Relaxed surfaces of Si3Ge20 (Pm-3n)

Miller indices refer to the conventional cell with roughly a = 10.6 Å. A slab's termination, or an adsorbate's site, needn't be the most stable one. Unless it was free, the lattice is the bulk crystal's, which may come from another functional.

A (210) slab (80 Ge and 12 Si atoms), relaxed in r2SCAN:
92
Lattice="10.5156 0 0 0 23.5135 0 0 0 22.8644" pbc="T T F"
Ge 5.258 18.235 6.673
Ge 3.747 20.016 7.397
Ge 6.769 20.016 7.397
Ge 4.09 22.405 7.5
Ge 6.426 22.405 7.5
Ge 0 18.299 7.668
Ge 3.307 5.561 7.944
Ge 7.208 5.561 7.944
Ge 3.41 9.763 7.919
Ge 7.105 9.763 7.919
Ge 2.235 7.671 8.11
Ge 8.281 7.671 8.11
Si 0 14.063 8.156
Ge 1.149 1.776 8.366
Ge 9.367 1.776 8.366
Ge 5.258 15.043 8.43
Ge 1.818 19.528 8.871
Ge 8.698 19.528 8.871
Si 2.571 23.496 9.004
Si 7.944 23.496 9.004
Ge 1.966 3.922 9.143
Ge 8.55 3.922 9.143
Ge 0 7.388 9.081
Si 5.258 17.462 9.098
Si 5.258 6.131 9.205
Ge 0 16.278 9.156
Ge 5.258 8.569 9.264
Ge 1.651 12.918 9.283
Ge 8.865 12.918 9.283
Ge 1.987 10.569 9.839
Ge 8.529 10.569 9.839
Ge 1.232 21.694 9.886
Ge 9.283 21.694 9.886
Ge 0 5.12 10.016
Ge 3.467 14.356 10.064
Ge 7.049 14.356 10.064
Ge 3.306 18.216 10.355
Ge 7.21 18.216 10.355
Si 0 9.342 10.461
Ge 4.026 0.906 10.704
Ge 6.49 0.906 10.704
Ge 1.97 16.19 10.655
Ge 8.546 16.19 10.655
Ge 3.354 3.249 11.017
Ge 7.161 3.249 11.017
Ge 5.258 4.773 11.22
Ge 5.258 9.335 11.644
Ge 3.354 10.859 11.848
Ge 7.161 10.859 11.848
Ge 4.026 13.202 12.16
Ge 6.49 13.202 12.16
Ge 1.97 21.432 12.209
Ge 8.546 21.432 12.209
Si 0 4.766 12.404
Ge 3.306 19.406 12.509
Ge 7.21 19.406 12.509
Ge 0 8.988 12.848
Ge 3.467 23.266 12.801
Ge 7.049 23.266 12.801
Ge 1.987 3.539 13.026
Ge 8.529 3.539 13.026
Ge 1.232 15.928 12.978
Ge 9.283 15.928 12.978
Ge 1.651 1.19 13.581
Ge 8.865 1.19 13.581
Ge 5.258 5.539 13.6
Si 5.258 7.977 13.659
Ge 1.966 10.186 13.721
Ge 8.55 10.186 13.721
Ge 0 21.344 13.708
Ge 0 6.72 13.784
Si 5.258 20.16 13.766
Si 2.571 14.125 13.86
Si 7.944 14.125 13.86
Ge 1.818 18.093 13.994
Ge 8.698 18.093 13.994
Ge 5.258 22.579 14.435
Ge 1.149 12.332 14.499
Ge 9.367 12.332 14.499
Si 0 0.045 14.709
Ge 2.235 6.437 14.754
Ge 8.281 6.437 14.754
Ge 3.41 4.345 14.945
Ge 7.105 4.345 14.945
Ge 3.307 8.547 14.92
Ge 7.208 8.547 14.92
Ge 0 19.323 15.196
Ge 4.09 15.216 15.365
Ge 6.426 15.216 15.365
Ge 3.747 17.606 15.467
Ge 6.769 17.606 15.467
Ge 5.258 19.387 16.192

A (210) slab with H added as an adsorbate (80 Ge, 1 H and 12 Si atoms, net moment 0.1 μB), relaxed in r2SCAN with the first 46 atoms held:
93
Lattice="10.5156 0 0 0 23.5135 0 0 0 22.8644" pbc="T T F"
Ge 5.258 18.235 5.423
Ge 3.747 20.016 6.147
Ge 6.769 20.016 6.147
Ge 4.09 22.405 6.25
Ge 6.426 22.405 6.25
Ge 0 18.299 6.418
Ge 3.307 5.561 6.694
Ge 7.208 5.561 6.694
Ge 3.41 9.763 6.669
Ge 7.105 9.763 6.669
Ge 2.235 7.671 6.86
Ge 8.281 7.671 6.86
Si 0 14.063 6.906
Ge 1.149 1.776 7.116
Ge 9.367 1.776 7.116
Ge 5.258 15.043 7.18
Ge 1.818 19.528 7.621
Ge 8.698 19.528 7.621
Ge 0 7.388 7.831
Si 5.258 17.462 7.848
Si 2.571 23.496 7.754
Si 7.944 23.496 7.754
Ge 1.966 3.922 7.893
Ge 8.55 3.922 7.893
Ge 0 16.278 7.906
Si 5.258 6.131 7.955
Ge 5.258 8.569 8.014
Ge 1.651 12.918 8.033
Ge 8.865 12.918 8.033
Ge 1.987 10.569 8.589
Ge 8.529 10.569 8.589
Ge 1.232 21.694 8.636
Ge 9.283 21.694 8.636
Ge 0 5.12 8.766
Ge 3.467 14.356 8.814
Ge 7.049 14.356 8.814
Ge 3.306 18.216 9.105
Ge 7.21 18.216 9.105
Si 0 9.342 9.211
Ge 1.97 16.19 9.405
Ge 8.546 16.19 9.405
Ge 4.026 0.906 9.454
Ge 6.49 0.906 9.454
Ge 3.354 3.249 9.767
Ge 7.161 3.249 9.767
Ge 5.258 4.773 9.97
Ge 5.248 9.316 10.424
Ge 3.338 10.832 10.606
Ge 7.156 10.834 10.596
Ge 4.022 13.183 10.904
Ge 6.488 13.179 10.897
Ge 1.974 21.433 10.958
Ge 8.548 21.427 10.961
Si 0.008 4.759 11.151
Ge 3.309 19.406 11.255
Ge 7.214 19.399 11.263
Ge 10.483 9.015 11.589
Ge 3.474 23.267 11.554
Ge 7.049 23.262 11.551
Ge 1.238 15.911 11.725
Ge 9.283 15.899 11.729
Ge 8.54 3.535 11.77
Ge 1.998 3.555 11.779
Ge 1.674 1.204 12.337
Ge 8.861 1.189 12.326
Ge 5.264 5.611 12.315
Ge 10.507 6.738 12.481
Si 5.149 8.056 12.524
Ge 1.969 10.12 12.498
Ge 8.543 10.226 12.495
Si 5.26 20.148 12.518
Ge 0.005 21.343 12.453
Si 2.573 14.103 12.611
Si 7.958 14.072 12.603
Ge 1.82 18.082 12.729
Ge 8.69 18.066 12.744
Ge 1.036 12.311 12.978
Ge 5.262 22.569 13.181
Si 0.011 0.053 13.437
Ge 8.331 6.48 13.542
Ge 2.265 6.668 13.455
Ge 7.118 4.43 13.624
Ge 3.376 4.53 13.615
Ge 9.289 12.309 13.571
Ge 7.171 8.626 13.712
Ge 0.001 19.308 13.919
Ge 3.343 8.742 14.026
Ge 6.356 15.213 13.97
Ge 4.028 15.163 14.206
Ge 3.754 17.57 14.191
Ge 6.771 17.58 14.224
Ge 5.237 19.356 14.936
H 6.927 8.994 15.181

A (210) slab with H added as an adsorbate (80 Ge, 1 H and 12 Si atoms, net moment 0.4 μB), relaxed in r2SCAN with the first 46 atoms held:
93
Lattice="10.5156 0 0 0 23.5135 0 0 0 22.8644" pbc="T T F"
Ge 5.258 18.235 5.423
Ge 3.747 20.016 6.147
Ge 6.769 20.016 6.147
Ge 4.09 22.405 6.25
Ge 6.426 22.405 6.25
Ge 0 18.299 6.418
Ge 3.307 5.561 6.694
Ge 7.208 5.561 6.694
Ge 3.41 9.763 6.669
Ge 7.105 9.763 6.669
Ge 2.235 7.671 6.86
Ge 8.281 7.671 6.86
Si 0 14.063 6.906
Ge 1.149 1.776 7.116
Ge 9.367 1.776 7.116
Ge 5.258 15.043 7.18
Ge 1.818 19.528 7.621
Ge 8.698 19.528 7.621
Ge 0 7.388 7.831
Si 5.258 17.462 7.848
Si 2.571 23.496 7.754
Si 7.944 23.496 7.754
Ge 1.966 3.922 7.893
Ge 8.55 3.922 7.893
Ge 0 16.278 7.906
Si 5.258 6.131 7.955
Ge 5.258 8.569 8.014
Ge 1.651 12.918 8.033
Ge 8.865 12.918 8.033
Ge 1.987 10.569 8.589
Ge 8.529 10.569 8.589
Ge 1.232 21.694 8.636
Ge 9.283 21.694 8.636
Ge 0 5.12 8.766
Ge 3.467 14.356 8.814
Ge 7.049 14.356 8.814
Ge 3.306 18.216 9.105
Ge 7.21 18.216 9.105
Si 0 9.342 9.211
Ge 1.97 16.19 9.405
Ge 8.546 16.19 9.405
Ge 4.026 0.906 9.454
Ge 6.49 0.906 9.454
Ge 3.354 3.249 9.767
Ge 7.161 3.249 9.767
Ge 5.258 4.773 9.97
Ge 5.27 9.329 10.396
Ge 3.36 10.855 10.597
Ge 7.17 10.86 10.608
Ge 4.027 13.196 10.909
Ge 6.493 13.207 10.914
Ge 1.923 21.448 10.974
Ge 8.586 21.447 10.972
Si 10.506 4.761 11.152
Ge 3.271 19.406 11.271
Ge 7.232 19.411 11.264
Ge 3.494 23.237 11.544
Ge 7.023 23.241 11.543
Ge 10.511 9 11.601
Ge 1.229 15.926 11.733
Ge 9.279 15.937 11.731
Ge 1.967 3.515 11.756
Ge 8.527 3.531 11.769
Ge 5.29 5.523 12.344
Ge 1.784 1.193 12.411
Ge 8.712 1.203 12.433
Si 5.362 7.968 12.405
Ge 10.503 6.723 12.524
Ge 8.521 10.143 12.503
Ge 1.93 10.262 12.471
Si 5.253 20.126 12.501
Ge 10.511 21.324 12.53
Si 2.552 14.094 12.61
Si 7.934 14.133 12.624
Ge 1.789 18.096 12.78
Ge 8.719 18.106 12.769
Ge 9.455 12.33 13.026
Ge 5.257 22.519 13.195
Ge 3.27 8.469 13.417
Si 10.509 0.025 13.485
Ge 2.169 6.377 13.54
Ge 8.238 6.488 13.495
Ge 1.215 12.33 13.592
Ge 3.426 4.317 13.689
Ge 7.123 4.358 13.717
Ge 7.174 8.6 13.874
Ge 4.14 15.232 13.998
Ge 10.508 19.32 14.084
Ge 6.471 15.189 14.216
Ge 3.717 17.6 14.225
Ge 6.771 17.595 14.19
Ge 5.264 19.364 14.936
H 0.002 0.237 14.962

A (210) slab with H added as an adsorbate (80 Ge, 1 H and 12 Si atoms, net moment 0.1 μB), relaxed in r2SCAN with the first 46 atoms held:
93
Lattice="10.5156 0 0 0 23.5135 0 0 0 22.8644" pbc="T T F"
Ge 5.258 18.235 5.423
Ge 3.747 20.016 6.147
Ge 6.769 20.016 6.147
Ge 4.09 22.405 6.25
Ge 6.426 22.405 6.25
Ge 0 18.299 6.418
Ge 3.307 5.561 6.694
Ge 7.208 5.561 6.694
Ge 3.41 9.763 6.669
Ge 7.105 9.763 6.669
Ge 2.235 7.671 6.86
Ge 8.281 7.671 6.86
Si 0 14.063 6.906
Ge 1.149 1.776 7.116
Ge 9.367 1.776 7.116
Ge 5.258 15.043 7.18
Ge 1.818 19.528 7.621
Ge 8.698 19.528 7.621
Ge 0 7.388 7.831
Si 5.258 17.462 7.848
Si 2.571 23.496 7.754
Si 7.944 23.496 7.754
Ge 1.966 3.922 7.893
Ge 8.55 3.922 7.893
Ge 0 16.278 7.906
Si 5.258 6.131 7.955
Ge 5.258 8.569 8.014
Ge 1.651 12.918 8.033
Ge 8.865 12.918 8.033
Ge 1.987 10.569 8.589
Ge 8.529 10.569 8.589
Ge 1.232 21.694 8.636
Ge 9.283 21.694 8.636
Ge 0 5.12 8.766
Ge 3.467 14.356 8.814
Ge 7.049 14.356 8.814
Ge 3.306 18.216 9.105
Ge 7.21 18.216 9.105
Si 0 9.342 9.211
Ge 1.97 16.19 9.405
Ge 8.546 16.19 9.405
Ge 4.026 0.906 9.454
Ge 6.49 0.906 9.454
Ge 3.354 3.249 9.767
Ge 7.161 3.249 9.767
Ge 5.258 4.773 9.97
Ge 5.244 9.327 10.398
Ge 3.341 10.852 10.611
Ge 7.157 10.853 10.595
Ge 4.026 13.199 10.911
Ge 6.486 13.192 10.909
Ge 1.987 21.464 10.958
Ge 8.533 21.459 10.959
Si 0.009 4.78 11.155
Ge 3.332 19.417 11.266
Ge 7.192 19.411 11.273
H 0.001 19.019 11.421
Ge 0.003 9.005 11.6
Ge 3.475 23.292 11.57
Ge 7.046 23.289 11.569
Ge 1.25 15.897 11.726
Ge 9.273 15.886 11.729
Ge 1.996 3.565 11.776
Ge 8.536 3.554 11.768
Ge 5.216 5.555 12.334
Ge 1.668 1.229 12.374
Ge 8.862 1.223 12.36
Si 5.129 7.99 12.427
Ge 0.002 21.609 12.401
Ge 0.021 6.737 12.53
Ge 1.999 10.129 12.511
Ge 8.585 10.265 12.469
Si 5.262 20.173 12.545
Si 2.589 14.104 12.637
Si 7.961 14.063 12.625
Ge 8.448 17.939 12.785
Ge 2.067 17.951 12.771
Ge 1.061 12.309 13.023
Ge 10.513 19.239 12.993
Ge 5.261 22.598 13.214
Ge 7.229 8.495 13.425
Ge 8.342 6.409 13.529
Ge 2.297 6.539 13.496
Si 0.002 0.18 13.608
Ge 9.308 12.315 13.605
Ge 3.388 4.401 13.699
Ge 7.084 4.359 13.668
Ge 3.354 8.651 13.947
Ge 6.4 15.15 14.103
Ge 4.056 15.1 14.275
Ge 3.81 17.509 14.401
Ge 6.74 17.515 14.453
Ge 5.249 19.388 15.013

A (210) slab (80 Ge and 12 Si atoms), relaxed in r2SCAN with the first 46 atoms held:
92
Lattice="10.5156 0 0 0 23.5135 0 0 0 22.8644" pbc="T T F"
Ge 5.258 18.235 5.423
Ge 3.747 20.016 6.147
Ge 6.769 20.016 6.147
Ge 4.09 22.405 6.25
Ge 6.426 22.405 6.25
Ge 0 18.299 6.418
Ge 3.307 5.561 6.694
Ge 7.208 5.561 6.694
Ge 3.41 9.763 6.669
Ge 7.105 9.763 6.669
Ge 2.235 7.671 6.86
Ge 8.281 7.671 6.86
Si 0 14.063 6.906
Ge 1.149 1.776 7.116
Ge 9.367 1.776 7.116
Ge 5.258 15.043 7.18
Ge 1.818 19.528 7.621
Ge 8.698 19.528 7.621
Ge 0 7.388 7.831
Si 5.258 17.462 7.848
Si 2.571 23.496 7.754
Si 7.944 23.496 7.754
Ge 1.966 3.922 7.893
Ge 8.55 3.922 7.893
Ge 0 16.278 7.906
Si 5.258 6.131 7.955
Ge 5.258 8.569 8.014
Ge 1.651 12.918 8.033
Ge 8.865 12.918 8.033
Ge 1.987 10.569 8.589
Ge 8.529 10.569 8.589
Ge 1.232 21.694 8.636
Ge 9.283 21.694 8.636
Ge 0 5.12 8.766
Ge 3.467 14.356 8.814
Ge 7.049 14.356 8.814
Ge 3.306 18.216 9.105
Ge 7.21 18.216 9.105
Si 0 9.342 9.211
Ge 1.97 16.19 9.405
Ge 8.546 16.19 9.405
Ge 4.026 0.906 9.454
Ge 6.49 0.906 9.454
Ge 3.354 3.249 9.767
Ge 7.161 3.249 9.767
Ge 5.258 4.773 9.97
Ge 5.242 9.336 10.395
Ge 3.338 10.862 10.609
Ge 7.154 10.862 10.591
Ge 4.022 13.206 10.912
Ge 6.486 13.2 10.908
Ge 1.974 21.433 10.959
Ge 8.55 21.427 10.961
Si 0.013 4.772 11.154
Ge 3.31 19.406 11.257
Ge 7.216 19.399 11.264
Ge 0.001 9.008 11.599
Ge 3.472 23.267 11.554
Ge 7.05 23.261 11.551
Ge 1.237 15.919 11.726
Ge 9.284 15.909 11.73
Ge 8.545 3.535 11.766
Ge 1.999 3.554 11.782
Ge 1.666 1.2 12.336
Ge 8.868 1.186 12.322
Ge 5.2 5.564 12.333
Si 5.125 8.002 12.427
Ge 0.012 6.735 12.523
Ge 1.991 10.145 12.508
Ge 8.587 10.285 12.466
Si 5.262 20.153 12.517
Ge 0.004 21.342 12.458
Si 2.583 14.125 12.626
Si 7.965 14.083 12.612
Ge 1.818 18.089 12.735
Ge 8.7 18.079 12.746
Ge 1.048 12.331 13.01
Ge 5.262 22.574 13.187
Si 0.008 0.049 13.448
Ge 7.225 8.515 13.421
Ge 8.328 6.414 13.515
Ge 2.278 6.54 13.5
Ge 7.08 4.365 13.637
Ge 9.299 12.334 13.623
Ge 3.382 4.408 13.703
Ge 3.337 8.653 13.934
Ge 0.005 19.317 13.94
Ge 6.366 15.228 13.982
Ge 4.038 15.179 14.226
Ge 3.756 17.588 14.194
Ge 6.779 17.595 14.226
Ge 5.246 19.369 14.941

A (210) slab (80 Ge and 12 Si atoms), relaxed in HSE06+D4 with the first 46 atoms held:
92
Lattice="10.5156 0 0 0 23.5135 0 0 0 22.8644" pbc="T T F"
Ge 5.258 18.235 5.423
Ge 3.747 20.016 6.147
Ge 6.769 20.016 6.147
Ge 4.09 22.405 6.25
Ge 6.426 22.405 6.25
Ge 0 18.299 6.418
Ge 3.307 5.561 6.694
Ge 7.208 5.561 6.694
Ge 3.41 9.763 6.669
Ge 7.105 9.763 6.669
Ge 2.235 7.671 6.86
Ge 8.281 7.671 6.86
Si 0 14.063 6.906
Ge 1.149 1.776 7.116
Ge 9.367 1.776 7.116
Ge 5.258 15.043 7.18
Ge 1.818 19.528 7.621
Ge 8.698 19.528 7.621
Ge 0 7.388 7.831
Si 5.258 17.462 7.848
Si 2.571 23.496 7.754
Si 7.944 23.496 7.754
Ge 1.966 3.922 7.893
Ge 8.55 3.922 7.893
Ge 0 16.278 7.906
Si 5.258 6.131 7.955
Ge 5.258 8.569 8.014
Ge 1.651 12.918 8.033
Ge 8.865 12.918 8.033
Ge 1.987 10.569 8.589
Ge 8.529 10.569 8.589
Ge 1.232 21.694 8.636
Ge 9.283 21.694 8.636
Ge 0 5.12 8.766
Ge 3.467 14.356 8.814
Ge 7.049 14.356 8.814
Ge 3.306 18.216 9.105
Ge 7.21 18.216 9.105
Si 0 9.342 9.211
Ge 1.97 16.19 9.405
Ge 8.546 16.19 9.405
Ge 4.026 0.906 9.454
Ge 6.49 0.906 9.454
Ge 3.354 3.249 9.767
Ge 7.161 3.249 9.767
Ge 5.258 4.773 9.97
Ge 5.227 9.33 10.381
Ge 3.33 10.864 10.606
Ge 7.144 10.856 10.572
Ge 4.021 13.203 10.899
Ge 6.482 13.19 10.891
Ge 1.979 21.435 10.946
Ge 8.547 21.434 10.949
Si 0.024 4.773 11.136
Ge 3.309 19.406 11.235
Ge 7.223 19.401 11.243
Ge 3.484 23.258 11.541
Ge 7.04 23.257 11.54
Ge 0.003 9.028 11.582
Ge 8.56 3.539 11.745
Ge 1.23 15.913 11.707
Ge 9.289 15.904 11.711
Ge 2 3.561 11.771
Ge 1.671 1.199 12.289
Ge 8.864 1.183 12.288
Ge 5.166 5.598 12.288
Si 5.025 8.024 12.424
Ge 8.604 10.325 12.442
Ge 0.006 21.339 12.423
Ge 0.028 6.751 12.471
Ge 1.999 10.126 12.505
Si 5.265 20.139 12.483
Si 2.573 14.12 12.594
Si 7.97 14.076 12.573
Ge 1.781 18.1 12.683
Ge 8.738 18.091 12.7
Ge 1.031 12.32 12.954
Ge 5.263 22.557 13.181
Ge 7.189 8.527 13.25
Si 0.013 0.046 13.394
Ge 8.321 6.414 13.395
Ge 2.29 6.618 13.485
Ge 7.051 4.389 13.579
Ge 3.361 4.464 13.672
Ge 9.293 12.354 13.652
Ge 6.346 15.262 13.863
Ge 0.007 19.332 13.924
Ge 3.35 8.743 14.071
Ge 3.72 17.606 14.125
Ge 4.036 15.197 14.16
Ge 6.817 17.614 14.164
Ge 5.246 19.362 14.903

A (210) slab with H added as an adsorbate (80 Ge, 1 H and 12 Si atoms), relaxed in HSE06+D4 with the first 46 atoms held:
93
Lattice="10.5156 0 0 0 23.5135 0 0 0 22.8644" pbc="T T F"
Ge 5.258 18.235 5.423
Ge 3.747 20.016 6.147
Ge 6.769 20.016 6.147
Ge 4.09 22.405 6.25
Ge 6.426 22.405 6.25
Ge 0 18.299 6.418
Ge 3.307 5.561 6.694
Ge 7.208 5.561 6.694
Ge 3.41 9.763 6.669
Ge 7.105 9.763 6.669
Ge 2.235 7.671 6.86
Ge 8.281 7.671 6.86
Si 0 14.063 6.906
Ge 1.149 1.776 7.116
Ge 9.367 1.776 7.116
Ge 5.258 15.043 7.18
Ge 1.818 19.528 7.621
Ge 8.698 19.528 7.621
Ge 0 7.388 7.831
Si 5.258 17.462 7.848
Si 2.571 23.496 7.754
Si 7.944 23.496 7.754
Ge 1.966 3.922 7.893
Ge 8.55 3.922 7.893
Ge 0 16.278 7.906
Si 5.258 6.131 7.955
Ge 5.258 8.569 8.014
Ge 1.651 12.918 8.033
Ge 8.865 12.918 8.033
Ge 1.987 10.569 8.589
Ge 8.529 10.569 8.589
Ge 1.232 21.694 8.636
Ge 9.283 21.694 8.636
Ge 0 5.12 8.766
Ge 3.467 14.356 8.814
Ge 7.049 14.356 8.814
Ge 3.306 18.216 9.105
Ge 7.21 18.216 9.105
Si 0 9.342 9.211
Ge 1.97 16.19 9.405
Ge 8.546 16.19 9.405
Ge 4.026 0.906 9.454
Ge 6.49 0.906 9.454
Ge 3.354 3.249 9.767
Ge 7.161 3.249 9.767
Ge 5.258 4.773 9.97
Ge 5.24 9.322 10.405
Ge 3.338 10.839 10.593
Ge 7.149 10.832 10.579
Ge 4.026 13.182 10.89
Ge 6.488 13.171 10.879
Ge 1.983 21.433 10.943
Ge 8.546 21.429 10.947
Si 0.005 4.76 11.135
Ge 3.316 19.408 11.233
Ge 7.218 19.401 11.241
Ge 3.487 23.256 11.54
Ge 7.041 23.253 11.536
Ge 10.477 9.02 11.573
Ge 1.233 15.904 11.706
Ge 9.289 15.892 11.71
Ge 8.543 3.541 11.753
Ge 1.988 3.555 11.758
Ge 1.672 1.194 12.287
Ge 8.864 1.185 12.279
Ge 5.286 5.623 12.29
Ge 10.509 6.743 12.447
Ge 0.008 21.345 12.415
Si 5.147 8.058 12.489
Ge 1.963 10.121 12.472
Ge 8.54 10.232 12.47
Si 5.266 20.145 12.486
Si 2.576 14.106 12.582
Si 7.963 14.069 12.566
Ge 1.792 18.091 12.673
Ge 8.727 18.078 12.691
Ge 1.024 12.319 12.91
Ge 5.266 22.562 13.183
Si 0.011 0.051 13.39
Ge 2.27 6.678 13.408
Ge 8.324 6.47 13.494
Ge 9.289 12.312 13.545
Ge 7.114 4.413 13.618
Ge 3.385 4.539 13.571
Ge 7.168 8.624 13.67
Ge 6.34 15.252 13.861
Ge 0.007 19.325 13.89
Ge 3.347 8.753 13.998
Ge 3.73 17.591 14.115
Ge 4.028 15.181 14.163
Ge 6.809 17.61 14.161
Ge 5.237 19.359 14.906
H 6.934 8.961 15.152
